Relaxed structures: Pm-3m TiTc(100) on Pm-3m ScPt3(100)

8 cells of TiTc(100) on 5 of ScPt3(100), with [01-1] along [012]; the film is strained by +1.7% and +1.7% in the plane and −1.1% along its normal. The learned potential PET-MAD placed the film on the substrate, for up to three pairs of terminations. DFT then relaxed up to 6 Å on each side of the interface, with the rest of the substrate held and the rest of the film rigid, and the same atoms of each slab alone.

The interface (45 Pt, 15 Sc, 32 Tc and 32 Ti atoms), relaxed in r2SCAN+rVV10:
124
Lattice="3.9734 7.9469 0 -7.9469 3.9734 0 0 0 35.84" pbc="T T F"
Sc -7.946 3.972 6.734
Sc -3.973 3.972 6.734
Sc 0 3.972 6.734
Sc -3.973 7.946 6.734
Sc 0 7.946 6.734
Pt -1.989 1.986 6.81
Pt -5.963 5.959 6.81
Pt -1.989 5.959 6.81
Pt 1.984 5.959 6.81
Pt -1.989 9.933 6.81
Pt -3.973 1.986 8.755
Pt 0.001 1.986 8.755
Pt -5.961 3.974 8.755
Pt -1.987 3.974 8.755
Pt 1.986 3.974 8.755
Pt -3.973 5.96 8.755
Pt 0.001 5.96 8.755
Pt -1.987 7.948 8.755
Pt 1.986 7.948 8.755
Pt -3.973 9.933 8.755
Pt -1.987 1.988 10.752
Sc -3.975 3.972 10.751
Sc -0.002 3.972 10.751
Pt -5.96 5.961 10.752
Pt -1.987 5.961 10.752
Pt 1.987 5.961 10.752
Sc -3.975 7.946 10.751
Sc -0.002 7.946 10.751
Sc 3.971 7.946 10.751
Pt -1.987 9.935 10.752
Pt -3.967 1.984 12.726
Pt -0.001 1.988 12.699
Pt -5.964 3.967 12.726
Pt -1.985 3.982 12.727
Pt -0.001 5.949 12.735
Pt -3.982 5.963 12.727
Pt -5.949 7.948 12.735
Pt -1.988 7.948 12.699
Pt 1.973 7.948 12.736
Pt -3.974 9.947 12.736
Sc -0.014 0.054 14.693
Pt -1.931 2.002 14.716
Sc 0.015 3.925 14.695
Sc -3.977 3.973 14.687
Pt -6.021 5.949 14.715
Pt -2 6.021 14.714
Pt 1.983 5.96 14.707
Sc -0.053 7.934 14.694
Sc -3.925 7.963 14.694
Pt -1.973 9.878 14.717
Pt -3.909 1.98 16.676
Pt -5.969 3.911 16.677
Pt -1.984 4.04 16.664
Pt 0.002 5.841 16.669
Pt -4.036 5.963 16.664
Pt 1.864 7.942 16.659
Pt -5.835 7.951 16.669
Pt -3.981 10.06 16.658
Pt -0.005 1.997 17.088
Pt -1.994 7.957 17.088
Ti -2.093 2.761 18.739
Ti 0.76 4.085 18.705
Ti -5.858 5.241 18.727
Ti -2.741 5.881 18.733
Ti 0.083 7.213 18.697
Ti 3.209 7.883 18.701
Ti -4.066 8.738 18.71
Ti -1.245 10.062 18.733
Tc -0.007 2.01 20.134
Tc -1.994 7.971 20.134
Tc -3.981 3.999 20.182
Tc -0.992 4.975 20.191
Tc 1.978 5.987 20.163
Tc -4.959 6.987 20.193
Tc 0.968 8.959 20.191
Tc -2.993 10.969 20.193
Ti -2.007 2.964 21.725
Ti 0.954 4.014 21.71
Ti -5.957 5.035 21.723
Ti -2.946 5.974 21.724
Ti 0.007 7.009 21.707
Ti 3.002 7.957 21.708
Ti -3.997 8.936 21.711
Ti -1.044 9.97 21.724
Tc -0.009 2.011 23.234
Tc -3.982 3.998 23.24
Tc -1.001 4.994 23.231
Tc 1.978 5.985 23.232
Tc -4.978 6.979 23.232
Tc -1.995 7.971 23.234
Tc 0.987 8.963 23.231
Tc -2.99 10.949 23.232
Ti -1.996 3.004 24.735
Ti 0.984 3.997 24.735
Ti -5.97 4.99 24.735
Ti -2.989 5.984 24.735
Ti -0.01 6.977 24.735
Ti 2.971 7.97 24.735
Ti -3.983 8.964 24.735
Ti -1.003 9.957 24.735
Tc -0.005 2.013 26.286
Tc -3.978 3.999 26.286
Tc -0.998 4.992 26.286
Tc 1.982 5.986 26.286
Tc -4.971 6.979 26.286
Tc -1.991 7.973 26.286
Tc 0.989 8.966 26.286
Tc -2.985 10.953 26.286
Ti -1.99 3.007 27.823
Ti 0.99 4 27.823
Ti -5.964 4.994 27.823
Ti -2.983 5.987 27.823
Ti -0.004 6.98 27.823
Ti 2.977 7.974 27.823
Ti -3.977 8.967 27.823
Ti -0.997 9.96 27.823
Tc -0.003 2.014 29.11
Tc -3.977 4.001 29.11
Tc -0.997 4.994 29.11
Tc 1.983 5.987 29.11
Tc -4.97 6.981 29.11
Tc -1.99 7.974 29.11
Tc 0.99 8.967 29.11
Tc -2.983 10.954 29.11

The strained slab of Pm-3m TiTc(100) alone (32 Tc and 32 Ti atoms), relaxed in r2SCAN+rVV10:
64
Lattice="3.9734 7.9469 0 -7.9469 3.9734 0 0 0 24" pbc="T T F"
Ti -1.995 3.005 6.832
Ti 0.985 3.998 6.832
Ti -5.968 4.992 6.832
Ti -2.988 5.985 6.832
Ti -0.008 6.978 6.832
Ti 2.972 7.972 6.832
Ti -3.982 8.965 6.832
Ti -1.001 9.958 6.832
Tc -0.01 2.013 8.122
Tc -3.983 4 8.122
Tc -1.003 4.993 8.122
Tc 1.977 5.986 8.122
Tc -4.976 6.98 8.123
Tc -1.996 7.973 8.122
Tc 0.984 8.966 8.122
Tc -2.989 10.953 8.122
Ti -1.997 3.007 9.764
Ti 0.983 4 9.764
Ti -5.97 4.993 9.764
Ti -2.99 5.987 9.764
Ti -0.01 6.98 9.764
Ti 2.97 7.973 9.764
Ti -3.983 8.967 9.764
Ti -1.003 9.96 9.764
Tc -0.012 2.014 11.244
Tc -3.985 4.001 11.244
Tc -1.005 4.994 11.244
Tc 1.975 5.988 11.244
Tc -4.978 6.981 11.244
Tc -1.998 7.974 11.244
Tc 0.982 8.968 11.244
Tc -2.992 10.954 11.244
Ti -2 3.008 12.764
Ti 0.98 4.002 12.764
Ti -5.974 4.995 12.764
Ti -2.994 5.988 12.764
Ti -0.014 6.982 12.764
Ti 2.966 7.975 12.764
Ti -3.987 8.969 12.764
Ti -1.007 9.962 12.764
Tc -0.009 2.017 14.315
Tc -3.982 4.004 14.315
Tc -1.002 4.997 14.315
Tc 1.978 5.991 14.315
Tc -4.975 6.984 14.315
Tc -1.995 7.977 14.315
Tc 0.985 8.971 14.315
Tc -2.989 10.957 14.315
Ti -1.994 3.012 15.852
Ti 0.986 4.005 15.852
Ti -5.968 4.998 15.852
Ti -2.988 5.992 15.852
Ti -0.008 6.985 15.852
Ti 2.973 7.978 15.852
Ti -3.981 8.972 15.852
Ti -1.001 9.965 15.852
Tc -0.007 2.019 17.138
Tc -3.981 4.005 17.138
Tc -1.001 4.999 17.138
Tc 1.979 5.992 17.138
Tc -4.974 6.986 17.138
Tc -1.994 7.979 17.138
Tc 0.986 8.972 17.138
Tc -2.987 10.959 17.138

The interface (45 Pt, 15 Sc, 32 Tc and 32 Ti atoms), relaxed in r2SCAN+rVV10:
124
Lattice="3.9734 7.9469 0 -7.9469 3.9734 0 0 0 35.84" pbc="T T F"
Sc -7.946 3.972 6.701
Sc -3.973 3.972 6.701
Sc 0 3.972 6.701
Sc -3.973 7.946 6.701
Sc 0 7.946 6.701
Pt -1.989 1.986 6.776
Pt -5.963 5.959 6.776
Pt -1.989 5.959 6.776
Pt 1.984 5.959 6.776
Pt -1.989 9.933 6.776
Pt -3.973 1.986 8.722
Pt 0.001 1.986 8.722
Pt -5.961 3.974 8.721
Pt -1.987 3.974 8.721
Pt 1.986 3.974 8.721
Pt -3.973 5.96 8.722
Pt 0.001 5.96 8.722
Pt -1.987 7.948 8.721
Pt 1.986 7.948 8.721
Pt -3.973 9.933 8.722
Pt -1.987 1.988 10.719
Sc -3.975 3.972 10.717
Sc -0.002 3.972 10.717
Pt -5.96 5.961 10.719
Pt -1.987 5.961 10.719
Pt 1.987 5.961 10.719
Sc -3.975 7.946 10.717
Sc -0.002 7.946 10.717
Sc 3.971 7.946 10.717
Pt -1.987 9.935 10.719
Pt -0.002 1.988 12.691
Pt -5.972 3.974 12.694
Pt -1.984 3.971 12.681
Pt 1.978 3.974 12.703
Pt -3.984 5.955 12.703
Pt -0.001 5.957 12.703
Pt -2.005 7.936 12.695
Pt 1.979 7.947 12.683
Pt -3.98 9.927 12.672
Pt -0.015 9.931 12.687
Pt -2 1.999 14.651
Sc -3.959 3.939 14.657
Sc 0 3.976 14.69
Pt -2.002 5.923 14.664
Pt -5.974 5.972 14.678
Pt 2.006 5.964 14.676
Sc 3.95 7.926 14.659
Sc -4.002 7.952 14.684
Sc -0.03 7.967 14.669
Pt -2.032 9.916 14.666
Pt -0.012 1.904 16.604
Pt -5.898 3.991 16.573
Pt -4.063 6.028 16.634
Pt 0.077 5.986 16.601
Pt -1.98 7.825 16.648
Pt 1.904 8.031 16.617
Pt -2.03 3.943 16.682
Pt -3.963 9.891 16.683
Pt -0.126 9.904 16.741
Pt 1.834 3.969 16.916
Tc -4.202 8.095 18.641
Tc -2.333 2.085 18.66
Tc -1.215 5.72 18.728
Tc 2.538 6.85 18.74
Tc -2.046 9.267 18.746
Tc -0.179 3.245 18.751
Tc -7.045 3.657 18.774
Tc -3.449 4.866 18.782
Ti -5.752 5.979 20.08
Ti 0.217 7.954 20.115
Ti -4.696 2.994 20.239
Ti 1.24 4.995 20.153
Ti -0.756 0.99 20.359
Ti -2.74 6.973 20.384
Ti -1.782 3.953 20.516
Ti -3.77 9.913 20.517
Tc 0.278 2.994 21.72
Tc -0.749 5.998 21.744
Tc 2.161 6.94 21.747
Tc -4.759 7.905 21.728
Tc -2.759 1.938 21.758
Tc -6.716 4.009 21.754
Tc -3.804 4.953 21.751
Tc -1.709 8.959 21.75
Ti -0.762 0.991 23.316
Ti -4.742 2.979 23.294
Ti 1.22 4.965 23.272
Ti -5.741 5.961 23.265
Ti -2.756 6.946 23.322
Ti 0.224 7.944 23.266
Ti -1.754 3.969 23.355
Ti -3.754 9.928 23.354
Tc -2.753 1.984 24.834
Tc 0.227 2.977 24.834
Tc -6.726 3.971 24.834
Tc -3.746 4.964 24.834
Tc -0.766 5.957 24.834
Tc 2.214 6.951 24.834
Tc -4.74 7.944 24.834
Tc -1.76 8.938 24.834
Ti -0.764 0.993 26.306
Ti -4.737 2.98 26.306
Ti -1.757 3.973 26.306
Ti 1.223 4.967 26.306
Ti -5.73 5.96 26.306
Ti -2.75 6.953 26.306
Ti 0.23 7.947 26.306
Ti -3.744 9.934 26.306
Tc -2.749 1.985 27.947
Tc 0.231 2.978 27.947
Tc -6.722 3.971 27.947
Tc -3.742 4.965 27.947
Tc -0.762 5.958 27.947
Tc 2.218 6.951 27.947
Tc -4.736 7.945 27.947
Tc -1.756 8.938 27.947
Ti -0.762 0.989 29.205
Ti -4.735 2.976 29.205
Ti -1.755 3.969 29.205
Ti 1.225 4.963 29.205
Ti -5.729 5.956 29.205
Ti -2.749 6.949 29.205
Ti 0.231 7.943 29.205
Ti -3.742 9.929 29.205

The strained slab of Pm-3m TiTc(100) alone (32 Tc and 32 Ti atoms), relaxed in r2SCAN+rVV10:
64
Lattice="3.9734 7.9469 0 -7.9469 3.9734 0 0 0 24" pbc="T T F"
Tc -2.684 2.233 6.847
Tc -0.099 2.517 6.849
Tc -6.656 4.219 6.85
Tc -4.076 4.495 6.842
Tc -0.717 6.232 6.847
Tc 1.91 6.484 6.849
Tc -4.696 8.222 6.841
Tc -2.056 8.468 6.847
Ti -5.841 5.897 8.349
Ti -2.904 6.814 8.347
Ti -0.914 0.847 8.352
Ti -4.886 2.831 8.354
Ti -1.868 3.907 8.352
Ti 1.07 4.822 8.351
Ti 0.124 7.887 8.353
Ti -3.85 9.864 8.353
Tc -2.867 1.9 9.815
Tc 0.089 2.857 9.811
Tc -6.843 3.887 9.813
Tc -3.885 4.844 9.81
Tc -0.885 5.875 9.81
Tc 2.078 6.829 9.81
Tc -4.86 7.861 9.812
Tc -1.896 8.816 9.815
Ti -0.897 0.878 11.356
Ti -4.872 2.867 11.356
Ti -1.882 3.879 11.356
Ti 1.087 4.852 11.356
Ti -5.855 5.865 11.354
Ti -2.885 6.838 11.354
Ti 0.105 7.851 11.356
Ti -3.869 9.838 11.356
Tc -2.879 1.883 12.882
Tc 0.101 2.876 12.882
Tc -6.853 3.87 12.882
Tc -3.873 4.863 12.882
Tc -0.893 5.856 12.882
Tc 2.087 6.85 12.882
Tc -4.866 7.843 12.882
Tc -1.886 8.837 12.882
Ti -0.89 0.892 14.354
Ti -4.863 2.879 14.354
Ti -1.883 3.872 14.354
Ti 1.097 4.866 14.354
Ti -5.857 5.859 14.354
Ti -2.877 6.853 14.354
Ti 0.103 7.846 14.354
Ti -3.87 9.833 14.354
Tc -2.875 1.884 15.995
Tc 0.105 2.877 15.995
Tc -6.849 3.87 15.995
Tc -3.869 4.864 15.995
Tc -0.889 5.857 15.995
Tc 2.091 6.851 15.995
Tc -4.862 7.844 15.995
Tc -1.882 8.837 15.995
Ti -0.888 0.888 17.253
Ti -4.862 2.875 17.253
Ti -1.882 3.868 17.253
Ti 1.098 4.862 17.253
Ti -5.855 5.855 17.253
Ti -2.875 6.848 17.253
Ti 0.105 7.842 17.253
Ti -3.868 9.829 17.253

The interface (45 Pt, 15 Sc, 32 Tc and 32 Ti atoms), relaxed in r2SCAN+rVV10:
124
Lattice="3.9734 7.9469 0 -7.9469 3.9734 0 0 0 35.84" pbc="T T F"
Pt 0 1.985 6.72
Pt -5.961 3.972 6.72
Pt -1.988 3.972 6.72
Pt 1.986 3.972 6.72
Pt -3.973 5.959 6.72
Pt 0 5.959 6.72
Pt -1.988 7.945 6.72
Pt 1.986 7.945 6.72
Pt -3.973 9.932 6.72
Pt 0 9.932 6.72
Pt -1.987 1.986 8.636
Sc -7.945 3.973 8.574
Sc -3.971 3.973 8.574
Sc 0.002 3.973 8.574
Pt -5.96 5.96 8.636
Pt -1.987 5.96 8.636
Pt 1.986 5.96 8.636
Sc -3.971 7.947 8.574
Sc 0.002 7.947 8.574
Pt -1.987 9.933 8.636
Pt -3.974 1.986 10.599
Pt 0 1.986 10.599
Pt -5.961 3.972 10.599
Pt -1.987 3.973 10.599
Pt 1.986 3.972 10.599
Pt -3.974 5.959 10.599
Pt 0 5.959 10.599
Pt -1.987 7.946 10.599
Pt 1.986 7.946 10.599
Pt -3.974 9.933 10.599
Pt -1.982 1.983 12.571
Sc -7.944 3.976 12.569
Sc -3.98 3.975 12.568
Sc 0.006 3.97 12.568
Pt -5.96 5.959 12.56
Pt -1.992 5.962 12.572
Pt 1.986 5.954 12.573
Sc -3.976 7.942 12.569
Sc 0 7.946 12.563
Pt -1.986 9.938 12.573
Pt -1.987 3.972 14.536
Pt -3.974 9.932 14.545
Pt -3.976 1.988 14.554
Pt 0.013 2.006 14.56
Pt -5.983 3.987 14.56
Pt -3.986 5.938 14.56
Pt 0.003 5.957 14.553
Pt -5.937 7.931 14.559
Pt -1.989 7.946 14.555
Pt 1.989 7.946 14.555
Sc 0 7.946 16.387
Sc -3.972 3.861 16.506
Sc 0 4.084 16.504
Sc -3.849 7.933 16.52
Sc 3.851 7.958 16.517
Pt -1.897 2.047 16.576
Pt -2.075 5.898 16.576
Pt 2.051 5.853 16.581
Pt -5.96 5.959 16.558
Pt -2.051 10.038 16.58
Tc 0.169 2.42 18.63
Tc -6.37 4.118 18.623
Tc -4.145 5.523 18.631
Tc -5.553 7.805 18.622
Tc -0.956 6.458 18.79
Tc 1.483 6.977 18.793
Tc -1.482 8.917 18.793
Tc 0.957 9.435 18.79
Ti -1.987 3.974 20.069
Ti -3.972 9.934 20.07
Ti -0.907 0.907 20.267
Ti -4.878 3.069 20.284
Ti 0.905 4.877 20.284
Ti -3.068 7.039 20.265
Ti -5.96 5.96 20.474
Ti 0 7.946 20.635
Tc -2.936 2.026 21.747
Tc -0.038 2.961 21.742
Tc -6.937 3.937 21.737
Tc -3.937 4.986 21.743
Tc -1.039 5.92 21.747
Tc 2.028 6.913 21.745
Tc -4.983 7.984 21.737
Tc -2.029 8.981 21.745
Ti -0.984 0.985 23.294
Ti -4.957 2.99 23.297
Ti -1.987 3.973 23.258
Ti 0.982 4.957 23.297
Ti -5.961 5.96 23.338
Ti -2.991 6.962 23.294
Ti -3.974 9.934 23.259
Ti -0.001 7.947 23.393
Tc -2.98 1.988 24.833
Tc 0 2.981 24.833
Tc -6.953 3.975 24.833
Tc -3.973 4.968 24.833
Tc -0.993 5.961 24.833
Tc 1.987 6.955 24.833
Tc -4.966 7.948 24.833
Tc -1.986 8.941 24.833
Ti -0.99 0.997 26.305
Ti -4.964 2.984 26.305
Ti -1.984 3.977 26.305
Ti 0.996 4.971 26.305
Ti -5.957 5.964 26.305
Ti -2.977 6.957 26.305
Ti 0.003 7.951 26.305
Ti -3.97 9.938 26.305
Tc -2.976 1.989 27.946
Tc 0.004 2.982 27.946
Tc -6.949 3.975 27.946
Tc -3.969 4.969 27.946
Tc -0.989 5.962 27.946
Tc 1.991 6.956 27.946
Tc -4.962 7.949 27.946
Tc -1.982 8.942 27.946
Ti -0.989 0.993 29.205
Ti -4.962 2.98 29.205
Ti -1.982 3.973 29.205
Ti 0.998 4.967 29.205
Ti -5.955 5.96 29.205
Ti -2.975 6.953 29.205
Ti 0.005 7.947 29.205
Ti -3.969 9.934 29.205
